Relaxed crystal structures

AgRuO3 (Pnma), relaxed in r2SCAN:
{"group": "Pnma", "cell": {"a": 5.352, "b": 7.726, "c": 5.377}, "sites": [["Ag", "4c", 0.0147, 0.25, 0.496], ["Ru", "4a", 0, 0, 0], ["O", "4c", 0.4815, 0.25, 0.5724], ["O", "8d", 0.198, 0.5334, 0.6977]]}
